Relaxed structures: Pm-3m BaMoO3(100) on I4/mmm SrO2(001)

4 cells of BaMoO3(100) on 5 of SrO2(001), with [001] along [120]; the film is strained by −2.0% and −2.0% in the plane and +1.7% along its normal. The learned potential PET-MAD placed the film on the substrate, for up to three pairs of terminations. DFT then relaxed up to 6 Å on each side of the interface, with the rest of the substrate held and the rest of the film rigid, and the same atoms of each slab alone.

The interface (12 Ba, 12 Mo, 96 O and 30 Sr atoms), relaxed in r2SCAN+rVV10:
150
Lattice="3.5317 7.0633 0 -7.0633 3.5317 0 0 0 44.8" pbc="T T F"
O -3.536 3.525 6.676
O -0.004 3.525 6.676
O -3.536 7.056 6.676
O -0.004 7.056 6.676
O 3.528 7.056 6.676
Sr -1.77 1.759 7.474
Sr -5.301 5.291 7.474
Sr -1.77 5.291 7.474
Sr 1.762 5.291 7.474
Sr -1.77 8.822 7.474
O -3.535 3.525 8.184
O -0.003 3.525 8.184
O -3.535 7.057 8.184
O -0.003 7.057 8.184
O 3.528 7.057 8.184
O -1.775 1.771 10.028
O -5.307 5.303 10.028
O -1.775 5.303 10.028
O 1.756 5.303 10.028
O -1.775 8.835 10.028
Sr -3.536 3.532 10.779
Sr -0.005 3.532 10.779
Sr -3.536 7.064 10.779
Sr -0.005 7.064 10.779
Sr 3.527 7.064 10.779
O -1.766 1.766 11.519
O -5.298 5.298 11.519
O -1.766 5.298 11.519
O 1.766 5.298 11.519
O -1.766 8.829 11.519
O 0 0 13.341
O -3.532 3.532 13.341
O 0 3.532 13.341
O -3.532 7.063 13.341
O 0 7.063 13.341
Sr -1.766 1.766 14.09
Sr -5.298 5.298 14.09
Sr -1.766 5.298 14.09
Sr 1.766 5.298 14.09
Sr -1.766 8.829 14.09
O 0 0 14.839
O -3.532 3.532 14.839
O 0 3.532 14.839
O -3.532 7.063 14.839
O 0 7.063 14.839
O -1.766 1.766 16.662
O -5.298 5.298 16.662
O -1.766 5.298 16.662
O 1.766 5.298 16.662
O -1.766 8.829 16.662
Sr 0 0 17.411
Sr -3.532 3.532 17.411
Sr 0 3.532 17.411
Sr -3.532 7.063 17.411
Sr 0 7.063 17.411
O -1.766 1.766 18.16
O -5.298 5.298 18.16
O -1.766 5.298 18.16
O 1.766 5.298 18.16
O -1.766 8.829 18.16
O 0 0 19.982
O -3.532 3.532 19.982
O 0 3.532 19.982
O -3.532 7.063 19.982
O 0 7.063 19.982
Sr 1.77 5.291 20.512
Sr -1.759 1.767 20.66
Sr -5.301 5.299 20.887
Sr -1.764 5.312 20.865
Sr -1.788 8.829 20.863
O -3.507 3.498 21.436
O 0.066 3.61 21.468
O 0.081 7.012 21.459
O 3.44 7.013 21.471
O -3.601 7.133 21.475
O -1.719 1.643 23.204
O -5.265 5.332 23.451
O -1.706 5.285 23.454
O -1.831 8.853 23.468
Sr -3.536 3.523 23.731
Sr -0.091 7.146 23.883
Sr -0.09 3.444 23.954
Sr -6.944 3.61 24.012
Sr -3.418 6.961 23.999
O -1.877 1.783 24.678
O 1.64 5.295 24.75
O 2.531 5.426 25.902
O 0.516 1.931 26.027
O -1.496 7.206 25.992
O -3.136 3.962 26.096
Mo 0.461 1.973 27.728
Mo -1.331 7.285 27.696
Mo -3.075 3.769 27.77
Mo 2.212 5.511 27.815
O 0.45 6.413 27.822
O 1.338 3.758 27.919
O -0.432 9.044 27.945
O -0.433 0.226 27.954
O -1.314 2.877 27.965
O -3.055 8.156 27.984
O -4.857 4.639 28.065
O -2.182 5.534 28.072
Ba -2.203 1.108 29.824
Ba -0.419 4.643 29.831
Ba -2.201 9.925 29.84
O 2.202 5.528 29.907
Ba -3.959 6.407 29.854
O 0.437 2.003 29.991
O -3.075 3.735 30.004
O -1.279 7.293 30.001
Mo 2.214 5.522 31.944
O -0.434 0.225 31.981
O -3.963 1.988 32.01
Mo 0.448 1.991 31.964
O -1.313 2.872 32.005
Mo -3.081 3.755 31.986
O 1.333 3.756 31.986
O -4.85 4.64 31.999
O -2.195 5.522 31.998
O 0.451 6.406 31.996
Mo -1.31 7.287 31.966
O -3.079 8.169 31.986
Ba -2.2 1.106 34.034
O 0.452 1.991 34.024
Ba -5.732 2.872 34.034
O -3.08 3.757 34.024
Ba -0.435 4.637 34.034
O 2.218 5.523 34.024
Ba -3.966 6.403 34.034
O -1.314 7.289 34.024
O -0.431 0.222 36.112
O -3.963 1.988 36.112
Mo 0.451 1.989 36.091
O -1.315 2.872 36.109
Mo -3.08 3.755 36.091
O 1.335 3.754 36.112
O -4.846 4.638 36.109
O -2.197 5.52 36.112
Mo 2.217 5.521 36.091
O 0.451 6.403 36.109
Mo -1.315 7.287 36.091
O -3.081 8.169 36.109
Ba -2.197 1.108 38.092
O 0.452 1.987 38.14
Ba -5.729 2.874 38.092
O -3.079 3.753 38.14
Ba -0.431 4.64 38.092
O 2.218 5.519 38.14
Ba -3.963 6.406 38.092
O -1.314 7.285 38.14

The strained slab of Pm-3m BaMoO3(100) alone (12 Ba, 12 Mo and 36 O atoms), relaxed in r2SCAN+rVV10:
60
Lattice="3.5317 7.0633 0 -7.0633 3.5317 0 0 0 24" pbc="T T F"
O -0.428 0.227 6.846
O -3.959 1.993 6.846
O -1.311 2.877 6.846
O 1.338 3.759 6.846
O -4.842 4.642 6.846
O -2.193 5.525 6.846
O 0.455 6.408 6.846
O -3.076 8.174 6.846
Mo 0.456 1.994 6.922
Mo -3.076 3.76 6.923
Mo 2.221 5.526 6.922
Mo -1.31 7.291 6.923
Ba -2.193 1.111 8.801
Ba -5.725 2.877 8.801
Ba -0.427 4.642 8.801
Ba -3.959 6.408 8.801
O 0.456 1.994 8.911
O -3.076 3.759 8.911
O 2.222 5.525 8.911
O -1.31 7.291 8.911
O -0.427 0.228 10.96
O -3.959 1.993 10.96
Mo 0.456 1.994 10.969
O -1.31 2.877 10.96
Mo -3.076 3.759 10.969
O 1.338 3.759 10.96
O -4.842 4.642 10.96
O -2.193 5.525 10.96
Mo 2.221 5.525 10.969
O 0.456 6.408 10.96
Mo -1.31 7.291 10.969
O -3.076 8.174 10.96
Ba -2.195 1.109 13.013
O 0.457 1.995 13.003
Ba -5.727 2.875 13.013
O -3.074 3.761 13.003
Ba -0.429 4.641 13.013
O 2.223 5.527 13.003
Ba -3.961 6.407 13.013
O -1.309 7.292 13.003
O -0.426 0.226 15.091
O -3.957 1.992 15.091
Mo 0.457 1.993 15.07
O -1.309 2.876 15.089
Mo -3.075 3.759 15.07
O 1.34 3.758 15.091
O -4.841 4.641 15.089
O -2.191 5.524 15.091
Mo 2.222 5.525 15.07
O 0.456 6.407 15.089
Mo -1.309 7.291 15.07
O -3.075 8.173 15.089
Ba -2.192 1.112 17.071
O 0.458 1.991 17.119
Ba -5.723 2.878 17.071
O -3.074 3.757 17.119
Ba -0.426 4.644 17.071
O 2.223 5.523 17.119
Ba -3.958 6.41 17.071
O -1.308 7.288 17.119
